Relaxed structures: CaB2S4

In CaB2S4, every S atom was replaced by O or Se. Each began in the structure of CaB2S4, and the atoms and the lattice relaxed within its symmetry.

CaB2S4 (Cccm), relaxed in PBEsol (VASP):
{"group": "Cccm", "cell": {"a": 5.14, "b": 9.715, "c": 9.745}, "sites": [["B", "8l", 0.0005, 0.2549, 0.5], ["Ca", "4a", 0, 0, 0.25], ["S", "8k", 0.25, 0.25, 0.3525], ["S", "8l", 0.2427, 0.1024, 0]]}

CaB2S4 (Cccm), relaxed in LAK (VASP):
{"group": "Cccm", "cell": {"a": 5.201, "b": 9.916, "c": 9.941}, "sites": [["B", "8l", 0.0004, 0.2551, 0.5], ["Ca", "4a", 0, 0, 0.25], ["S", "8k", 0.25, 0.25, 0.356], ["S", "8l", 0.2424, 0.106, 0]]}

CaB2S4 (Cccm), relaxed in MS-PBEl (VASP):
{"group": "Cccm", "cell": {"a": 5.212, "b": 10.009, "c": 10.032}, "sites": [["B", "8l", 0.0005, 0.2552, 0.5], ["Ca", "4a", 0, 0, 0.25], ["S", "8k", 0.25, 0.25, 0.3575], ["S", "8l", 0.2413, 0.1076, 0]]}

CaB2O4 (Cccm), relaxed in PBEsol (VASP):
{"group": "Cccm", "cell": {"a": 4.058, "b": 8.108, "c": 8.143}, "sites": [["B", "8l", 0.0002, 0.2569, 0.5], ["Ca", "4a", 0, 0, 0.25], ["O", "8k", 0.25, 0.25, 0.3663], ["O", "8l", 0.2421, 0.1158, 0]]}

CaB2O4 (Cccm), relaxed in LAK (VASP):
{"group": "Cccm", "cell": {"a": 4.059, "b": 8.159, "c": 8.188}, "sites": [["B", "8l", 0.0002, 0.257, 0.5], ["Ca", "4a", 0, 0, 0.25], ["O", "8k", 0.25, 0.25, 0.3672], ["O", "8l", 0.2429, 0.1168, 0]]}

CaB2O4 (Cccm), relaxed in MS-PBEl (VASP):
{"group": "Cccm", "cell": {"a": 4.078, "b": 8.287, "c": 8.319}, "sites": [["B", "8l", 0.0002, 0.2563, 0.5], ["Ca", "4a", 0, 0, 0.25], ["O", "8k", 0.25, 0.25, 0.3688], ["O", "8l", 0.2426, 0.1185, 0]]}

CaB2Se4 (Cccm), relaxed in PBEsol (VASP):
{"group": "Cccm", "cell": {"a": 5.474, "b": 10.188, "c": 10.224}, "sites": [["B", "8l", 0.0006, 0.2553, 0.5], ["Ca", "4a", 0, 0, 0.25], ["Se", "8k", 0.25, 0.25, 0.3481], ["Se", "8l", 0.2418, 0.098, 0]]}

CaB2Se4 (Cccm), relaxed in LAK (VASP):
{"group": "Cccm", "cell": {"a": 5.561, "b": 10.45, "c": 10.481}, "sites": [["B", "8l", 0.0005, 0.2556, 0.5], ["Ca", "4a", 0, 0, 0.25], ["Se", "8k", 0.25, 0.25, 0.3525], ["Se", "8l", 0.241, 0.1025, 0]]}

CaB2Se4 (Cccm), relaxed in MS-PBEl (VASP):
{"group": "Cccm", "cell": {"a": 5.548, "b": 10.496, "c": 10.526}, "sites": [["B", "8l", 0.0006, 0.2557, 0.5], ["Ca", "4a", 0, 0, 0.25], ["Se", "8k", 0.25, 0.25, 0.3533], ["Se", "8l", 0.2399, 0.1034, 0]]}

CaB2Se4 (Cccm), held on the lattice of CaB2S4, relaxed in r2SCAN (VASP):
{"group": "Cccm", "cell": {"a": 5.177, "b": 9.858, "c": 9.885}, "sites": [["B", "8l", 0.0003, 0.2531, 0.5], ["Ca", "4a", 0, 0, 0.25], ["Se", "8k", 0.25, 0.25, 0.3416], ["Se", "8l", 0.249, 0.0912, 0]]}

CaB2Se4 (Cccm), held on the lattice of CaB2S4, relaxed in PBEsol (VASP):
{"group": "Cccm", "cell": {"a": 5.14, "b": 9.715, "c": 9.745}, "sites": [["B", "8l", 0.0002, 0.2526, 0.5], ["Ca", "4a", 0, 0, 0.25], ["Se", "8k", 0.25, 0.25, 0.3386], ["Se", "8l", 0.2496, 0.412, 0]]}

CaB2Se4 (Cccm), held on the lattice of CaB2S4, relaxed in LAK (VASP):
{"group": "Cccm", "cell": {"a": 5.201, "b": 9.917, "c": 9.941}, "sites": [["B", "8l", 0.0004, 0.2537, 0.5], ["Ca", "4a", 0, 0, 0.25], ["Se", "8k", 0.25, 0.25, 0.343], ["Se", "8l", 0.2478, 0.0928, 0]]}

CaB2Se4 (Cccm), held on the lattice of CaB2S4, relaxed in MS-PBEl (VASP):
{"group": "Cccm", "cell": {"a": 5.212, "b": 10.01, "c": 10.032}, "sites": [["B", "8l", 0.0004, 0.2539, 0.5], ["Ca", "4a", 0, 0, 0.25], ["Se", "8k", 0.25, 0.25, 0.3438], ["Se", "8l", 0.2468, 0.0936, 0]]}
